Relaxed structures from a DFT study of the etch step (*O)3SiH + H2O(g) → (*O)2SiH(OH) + *OH (H2O breaking the Si-O back bond) on α-cristobalite SiO2(101) with 4.9 single silanols per nm²

They can include metastable forms and reference structures, such as a clean host or a free molecule. Learned potentials proposed many of the starting structures, and made any amorphous part.

A slab (H18O64Si32), relaxed in r2SCAN+rVV10 with the first 40 atoms held:
114
Lattice="12.8567 0 0 -2.0524 12.6918 0 0 0 25" pbc="T T F"
H 7.08 2.814 6
H 3.353 5.987 6
H -0.375 9.16 6
H 8.755 12.333 6
H 1.73 0.184 6.474
H 10.859 3.357 6.474
H 7.132 6.53 6.474
H 3.405 9.703 6.474
O 5.86 1.102 7.332
O 2.133 4.275 7.332
O 11.262 7.448 7.332
O 7.535 10.621 7.332
Si 6.589 2.542 7.355
Si 2.862 5.715 7.355
Si -0.866 8.888 7.355
Si 8.264 12.061 7.355
Si 2.254 0.295 7.843
O 9.267 0.518 7.774
Si 11.383 3.467 7.843
O 5.539 3.691 7.774
Si 7.656 6.64 7.843
O 1.812 6.864 7.774
Si 3.929 9.813 7.843
O 10.941 10.037 7.774
O 0 2.816 7.898
O 9.129 5.989 7.898
O 5.402 9.162 7.898
O 1.675 12.335 7.898
Si 5.232 0.017 8.345
O 2.383 1.84 8.29
Si 1.505 3.19 8.345
O 11.512 5.013 8.29
Si 10.634 6.363 8.345
O 7.785 8.186 8.29
Si 6.907 9.536 8.345
O 4.058 11.358 8.29
O 7.806 2.577 8.414
O 4.078 5.75 8.414
O 0.351 8.923 8.414
O 9.481 12.096 8.414
Si 10.779 11.239 8.85
Si 9.105 1.718 8.854
O 10.407 2.675 8.861
Si 5.378 4.892 8.855
O 6.681 5.844 8.862
Si 1.649 8.066 8.853
O 2.953 9.018 8.865
O -0.77 12.189 8.866
O 5.261 0.648 9.829
O 1.527 3.836 9.82
O 10.668 7.011 9.82
O 6.901 10.166 9.827
O 8.924 1.156 10.359
O 5.192 4.313 10.355
O 1.434 7.517 10.357
O 10.574 10.681 10.353
O 0.042 2.177 11.22
Si 0.828 3.593 11.246
O 9.103 5.438 11.223
O 5.652 8.329 11.24
Si 4.589 0.483 11.274
Si 9.97 6.807 11.253
Si 6.248 9.847 11.267
O 1.862 11.708 11.393
O 3.437 1.612 11.477
O -0.194 4.799 11.56
O 9.004 8.051 11.573
O 5.073 10.906 11.576
Si 9.396 1.446 11.878
Si 5.645 4.456 11.905
Si 1.924 7.684 11.891
Si 11.051 10.903 11.881
O 9.585 3.032 12.147
O 7.135 3.864 12.138
O 3.408 7.09 12.067
O -0.322 10.295 12.091
O 10.837 0.785 12.179
Si 8.667 4.345 12.339
O 2.003 9.237 12.347
O -1.687 12.467 12.268
O 5.668 0.776 12.43
Si 12.39 1.154 12.379
O 1.978 3.616 12.39
O 5.726 5.988 12.382
O 11.125 6.775 12.39
Si 4.96 7.408 12.383
O 7.415 9.979 12.389
Si 1.22 10.639 12.409
H 4.896 11.013 12.529
Si 3.274 2.691 12.681
Si -0.412 5.9 12.728
Si 8.741 9.135 12.749
O 4.589 3.62 12.805
O 0.876 6.876 12.83
O 8.315 0.815 12.89
O 10.015 10.135 12.856
Si 6.848 0.654 13.528
O -0.209 1.858 13.83
O 8.887 4.995 13.819
O 5.057 8.136 13.829
O 1.409 11.343 13.89
H 0.712 1.836 14.131
O 2.918 1.908 14.072
H 9.796 4.963 14.149
O -0.757 5.152 14.134
O 4.744 11.821 14.146
H 3.242 1.004 14.159
H -0.432 4.251 14.246
H 5.939 8.32 14.173
O 8.434 8.381 14.157
H 8.718 7.466 14.251
H 3.893 11.529 14.489
H 6.619 1.665 14.566
H 0.995 10.888 14.628

A slab (H18O64Si32), relaxed in r2SCAN+rVV10 with the first 40 atoms held:
114
Lattice="12.8567 0 0 -2.0524 12.6918 0 0 0 25" pbc="T T F"
H 7.08 2.814 6
H 3.353 5.987 6
H -0.375 9.16 6
H 8.755 12.333 6
H 1.73 0.184 6.474
H 10.859 3.357 6.474
H 7.132 6.53 6.474
H 3.405 9.703 6.474
O 5.86 1.102 7.332
O 2.133 4.275 7.332
O 11.262 7.448 7.332
O 7.535 10.621 7.332
Si 6.589 2.542 7.355
Si 2.862 5.715 7.355
Si -0.866 8.888 7.355
Si 8.264 12.061 7.355
Si 2.254 0.294 7.843
O 9.266 0.518 7.774
Si 11.383 3.467 7.843
O 5.539 3.691 7.774
Si 7.656 6.64 7.843
O 1.812 6.864 7.774
Si 3.929 9.813 7.843
O 10.942 10.037 7.774
O 0 2.816 7.898
O 9.129 5.989 7.898
O 5.402 9.162 7.898
O 1.675 12.335 7.898
Si 5.232 0.017 8.345
O 2.383 1.84 8.29
Si 1.505 3.19 8.345
O 11.512 5.013 8.29
Si 10.634 6.363 8.345
O 7.785 8.186 8.29
Si 6.907 9.536 8.345
O 4.058 11.358 8.29
O 7.806 2.577 8.414
O 4.078 5.75 8.414
O 0.351 8.923 8.414
O 9.48 12.096 8.414
Si 9.104 1.717 8.852
O 10.405 2.675 8.862
Si 5.378 4.891 8.855
O 6.681 5.843 8.863
Si 1.651 8.067 8.854
O 2.955 9.018 8.864
Si 10.78 11.24 8.851
O -0.773 12.193 8.864
O 5.266 0.668 9.82
O 1.52 3.839 9.82
O 10.644 7.006 9.826
O 6.903 10.167 9.827
O 8.922 1.134 10.348
O 5.188 4.308 10.354
O 1.45 7.52 10.362
O 10.594 10.677 10.355
Si 4.556 0.466 11.243
O -0.007 2.228 11.231
Si 0.817 3.622 11.248
O 5.65 8.321 11.239
O 9.073 5.472 11.27
Si 9.952 6.832 11.268
Si 6.225 9.846 11.253
O 1.814 11.697 11.287
O 3.422 1.607 11.465
O 5.029 10.898 11.513
O -0.177 4.853 11.559
O 9.001 8.093 11.587
Si 9.387 1.443 11.863
Si 5.634 4.44 11.906
Si 1.931 7.718 11.896
Si 11.058 10.937 11.884
O 9.573 3.032 12.099
O 7.124 3.85 12.145
O 3.409 7.115 12.107
O -0.324 10.337 12.147
O 10.822 0.786 12.194
O -1.685 12.509 12.226
O 2.027 9.276 12.315
O 5.632 0.704 12.422
Si 12.374 1.179 12.379
O 1.97 3.616 12.389
Si 8.655 4.336 12.351
O 5.714 5.972 12.384
O 11.115 6.806 12.398
Si 4.97 7.401 12.392
O 7.376 10.012 12.39
Si 1.229 10.673 12.402
H 4.712 10.932 12.428
Si 3.256 2.675 12.677
Si -0.411 5.946 12.731
Si 8.723 9.193 12.743
O 4.579 3.598 12.802
O 0.869 6.93 12.837
O 9.99 10.196 12.849
O 8.296 0.815 12.875
Si 6.822 0.64 13.499
O -0.221 1.854 13.841
O 5.14 8.133 13.834
O 8.883 4.909 13.856
O 1.429 11.378 13.866
H 3.168 0.959 14.13
H 0.698 1.815 14.145
O 2.898 1.885 14.06
O -0.76 5.196 14.135
O 4.58 11.808 14.123
H 9.801 4.915 14.16
H 6.045 8.192 14.167
O 8.379 8.476 14.165
H 2.313 11.287 14.244
H -0.368 4.329 14.29
H 8.893 7.708 14.43
H 6.609 1.649 14.541
H 5.278 11.438 14.669
